Relaxed structures: F-43m HoNiSb(110) on Fd-3m Si(110)

3 cells of HoNiSb(110) on 4 of Si(110), with [1-1-2] along [1-10]; the film is strained by +0.0% and +0.0% in the plane and +0.1% along its normal. The learned potential PET-MAD placed the film on the substrate, for up to three pairs of terminations. DFT then relaxed up to 6 Å on each side of the interface, with the rest of the substrate held and the rest of the film rigid, and the same atoms of each slab alone.

The interface (8 H, 30 Ho, 30 Ni, 30 Sb and 96 Si atoms), relaxed in r2SCAN+rVV10:
194
Lattice="7.6806 0 0 0 10.862 0 0 0 60.48" pbc="T T F"
H 0.008 2.223 7.887
H 3.848 2.223 7.887
H 1.932 4.58 7.887
H 5.772 4.58 7.887
H 0.008 7.654 7.887
H 3.848 7.654 7.887
H 1.932 10.011 7.887
H 5.772 10.011 7.887
Si 1.927 0.02 9.102
Si 5.768 0.02 9.102
Si 0.008 1.355 9.103
Si 3.849 1.355 9.103
Si 1.927 5.451 9.102
Si 5.768 5.451 9.102
Si 0.008 6.786 9.103
Si 3.849 6.786 9.103
Si 0.006 2.723 11.003
Si 3.846 2.723 11.003
Si 1.927 4.077 11.001
Si 5.767 4.077 11.001
Si 0.006 8.154 11.003
Si 3.846 8.154 11.003
Si 1.927 9.508 11.001
Si 5.767 9.508 11.001
Si 1.922 0.004 12.917
Si 5.763 0.004 12.917
Si 0.004 1.359 12.915
Si 3.844 1.359 12.915
Si 1.922 5.435 12.917
Si 5.763 5.435 12.917
Si 0.004 6.79 12.915
Si 3.844 6.79 12.915
Si 0 2.716 14.83
Si 3.84 2.716 14.83
Si 1.92 4.073 14.83
Si 5.76 4.073 14.83
Si 0 8.146 14.83
Si 3.84 8.146 14.83
Si 1.92 9.504 14.83
Si 5.76 9.504 14.83
Si 1.92 0 16.75
Si 5.76 0 16.75
Si 0 1.358 16.75
Si 3.84 1.358 16.75
Si 1.92 5.431 16.75
Si 5.76 5.431 16.75
Si 0 6.789 16.75
Si 3.84 6.789 16.75
Si 0 2.716 18.67
Si 3.84 2.716 18.67
Si 1.92 4.073 18.67
Si 5.76 4.073 18.67
Si 0 8.146 18.67
Si 3.84 8.146 18.67
Si 1.92 9.504 18.67
Si 5.76 9.504 18.67
Si 1.92 0 20.59
Si 5.76 0 20.59
Si 0 1.358 20.59
Si 3.84 1.358 20.59
Si 1.92 5.431 20.59
Si 5.76 5.431 20.59
Si 0 6.789 20.59
Si 3.84 6.789 20.59
Si 0 2.716 22.51
Si 3.84 2.716 22.51
Si 1.92 4.073 22.51
Si 5.76 4.073 22.51
Si 0 8.146 22.51
Si 3.84 8.146 22.51
Si 1.92 9.504 22.51
Si 5.76 9.504 22.51
Si 1.92 0 24.431
Si 5.76 0 24.431
Si 0 1.358 24.431
Si 3.84 1.358 24.431
Si 1.92 5.431 24.431
Si 5.76 5.431 24.431
Si 0 6.789 24.431
Si 3.84 6.789 24.431
Si 1.867 3.939 26.268
Si 5.748 4.033 26.333
Si 3.855 8.233 26.281
Si 7.679 8.231 26.313
Si 7.613 2.617 26.406
Si 3.844 2.661 26.403
Si 1.932 9.583 26.401
Si 5.764 9.589 26.419
Si 1.869 5.441 28.003
Si 3.801 6.709 28.006
Si 5.775 5.471 28.177
Si 7.652 6.844 28.163
Si 1.92 0.113 28.364
Si 3.887 1.435 28.461
Si 7.647 1.38 28.458
Si 5.716 10.753 28.525
Si 3.363 7.738 29.997
Si 1.983 4.56 30.122
Si 1.704 9.358 30.069
Si 6.008 4.24 30.164
Si 3.985 3.021 30.293
Si 7.572 7.858 30.274
Si 0.199 2.806 30.379
Si 5.443 9.179 30.428
Ni 1.726 6.514 31.439
Ho 7.432 10.73 32.211
Sb 7.272 5.242 32.445
Ho 4.794 7.133 32.413
Ni 4.896 9.9 32.544
Sb 4.86 1.67 32.562
Ni 7.374 2.507 32.58
Ho 2.216 3.559 32.621
Sb 2.407 9.079 32.608
Ho 1.047 7.098 34.546
Ni 6.158 6.256 34.64
Sb 6.151 8.974 34.635
Ni 0.988 9.845 34.634
Sb 0.954 1.653 34.693
Ni 3.572 2.59 34.735
Ho 6.119 3.508 34.761
Sb 3.607 5.317 34.756
Ho 3.573 10.803 34.784
Sb 4.847 1.712 36.946
Ni 7.404 2.606 36.928
Ho 2.271 3.514 36.911
Sb 7.422 5.355 36.882
Ni 2.268 6.256 36.896
Ho 4.862 7.155 36.895
Sb 2.262 8.927 36.88
Ni 4.851 9.848 36.925
Ho 7.399 10.745 36.903
Sb 1.002 1.71 39.116
Ni 3.562 2.615 39.116
Ho 6.122 3.521 39.116
Sb 3.562 5.331 39.116
Ni 6.122 6.236 39.116
Ho 1.002 7.141 39.116
Sb 6.122 8.952 39.116
Ni 1.002 9.857 39.116
Ho 3.562 10.762 39.116
Sb 4.842 1.71 41.337
Ni 7.402 2.615 41.337
Ho 2.282 3.521 41.337
Sb 7.402 5.331 41.337
Ni 2.282 6.236 41.337
Ho 4.842 7.141 41.337
Sb 2.282 8.952 41.337
Ni 4.842 9.857 41.337
Ho 7.402 10.762 41.337
Sb 1.002 1.71 43.557
Ni 3.562 2.615 43.557
Ho 6.122 3.521 43.557
Sb 3.562 5.331 43.557
Ni 6.122 6.236 43.557
Ho 1.002 7.141 43.557
Sb 6.122 8.952 43.557
Ni 1.002 9.857 43.557
Ho 3.562 10.762 43.557
Sb 4.842 1.71 45.777
Ni 7.402 2.615 45.777
Ho 2.282 3.521 45.777
Sb 7.402 5.331 45.777
Ni 2.282 6.236 45.777
Ho 4.842 7.141 45.777
Sb 2.282 8.952 45.777
Ni 4.842 9.857 45.777
Ho 7.402 10.762 45.777
Sb 1.002 1.71 47.997
Ni 3.562 2.615 47.997
Ho 6.122 3.521 47.997
Sb 3.562 5.331 47.997
Ni 6.122 6.236 47.997
Ho 1.002 7.141 47.997
Sb 6.122 8.952 47.997
Ni 1.002 9.857 47.997
Ho 3.562 10.762 47.997
Ni 7.381 2.629 50.238
Ho 2.279 3.521 50.233
Ni 2.26 6.25 50.238
Ho 4.839 7.142 50.233
Ni 4.821 9.87 50.238
Ho 7.399 10.762 50.233
Sb 4.851 1.703 50.253
Sb 7.411 5.324 50.253
Sb 2.291 8.944 50.253
Ni 3.508 2.648 52.3
Ni 6.069 6.269 52.3
Ni 0.948 9.89 52.3
Sb 1.046 1.674 52.549
Ho 6.16 3.492 52.498
Sb 3.607 5.295 52.549
Ho 1.039 7.113 52.498
Sb 6.167 8.916 52.549
Ho 3.599 10.733 52.498

The strained slab of F-43m HoNiSb(110) alone (30 Ho, 30 Ni and 30 Sb atoms), relaxed in r2SCAN+rVV10:
90
Lattice="7.6806 0 0 0 10.862 0 0 0 33.6" pbc="T T F"
Sb 4.824 1.713 6.754
Sb 7.385 5.333 6.754
Sb 2.264 8.954 6.754
Ho 2.251 3.531 6.857
Ho 4.811 7.152 6.857
Ho 7.372 10.773 6.857
Ni 7.34 2.649 7.041
Ni 2.22 6.269 7.041
Ni 4.78 9.89 7.041
Sb 0.977 1.717 9.037
Ni 3.474 2.672 9.049
Ho 6.082 3.54 9.04
Sb 3.538 5.338 9.037
Ni 6.034 6.293 9.049
Ho 0.962 7.161 9.04
Sb 6.098 8.959 9.037
Ni 0.914 9.913 9.049
Ho 3.522 10.781 9.04
Sb 4.797 1.733 11.264
Ni 7.371 2.632 11.271
Ho 2.236 3.546 11.26
Sb 7.358 5.354 11.264
Ni 2.25 6.252 11.271
Ho 4.796 7.166 11.26
Sb 2.237 8.975 11.264
Ni 4.811 9.873 11.271
Ho 7.357 10.787 11.26
Sb 0.964 1.73 13.474
Ni 3.524 2.635 13.474
Ho 6.085 3.54 13.474
Sb 3.524 5.35 13.474
Ni 6.085 6.256 13.474
Ho 0.964 7.161 13.474
Sb 6.085 8.971 13.474
Ni 0.964 9.876 13.474
Ho 3.524 10.781 13.474
Sb 4.804 1.73 15.694
Ni 7.365 2.635 15.694
Ho 2.244 3.54 15.694
Sb 7.365 5.35 15.694
Ni 2.244 6.256 15.694
Ho 4.804 7.161 15.694
Sb 2.244 8.971 15.694
Ni 4.804 9.876 15.694
Ho 7.365 10.781 15.694
Sb 0.964 1.73 17.914
Ni 3.524 2.635 17.914
Ho 6.085 3.54 17.914
Sb 3.524 5.35 17.914
Ni 6.085 6.256 17.914
Ho 0.964 7.161 17.914
Sb 6.085 8.971 17.914
Ni 0.964 9.876 17.914
Ho 3.524 10.781 17.914
Sb 4.804 1.73 20.135
Ni 7.365 2.635 20.135
Ho 2.244 3.54 20.135
Sb 7.365 5.35 20.135
Ni 2.244 6.256 20.135
Ho 4.804 7.161 20.135
Sb 2.244 8.971 20.135
Ni 4.804 9.876 20.135
Ho 7.365 10.781 20.135
Sb 0.964 1.73 22.355
Ni 3.524 2.635 22.355
Ho 6.085 3.54 22.355
Sb 3.524 5.35 22.355
Ni 6.085 6.256 22.355
Ho 0.964 7.161 22.355
Sb 6.085 8.971 22.355
Ni 0.964 9.876 22.355
Ho 3.524 10.781 22.355
Sb 4.814 1.722 24.611
Ni 7.344 2.648 24.595
Ho 2.242 3.54 24.59
Sb 7.374 5.343 24.611
Ni 2.223 6.269 24.595
Ho 4.802 7.161 24.59
Sb 2.254 8.964 24.611
Ni 4.783 9.89 24.595
Ho 7.362 10.782 24.59
Ni 3.471 2.668 26.658
Ni 6.031 6.288 26.658
Ni 0.911 9.909 26.658
Sb 1.009 1.694 26.906
Ho 6.122 3.512 26.856
Sb 3.569 5.315 26.906
Ho 1.002 7.132 26.856
Sb 6.129 8.935 26.906
Ho 3.562 10.753 26.856
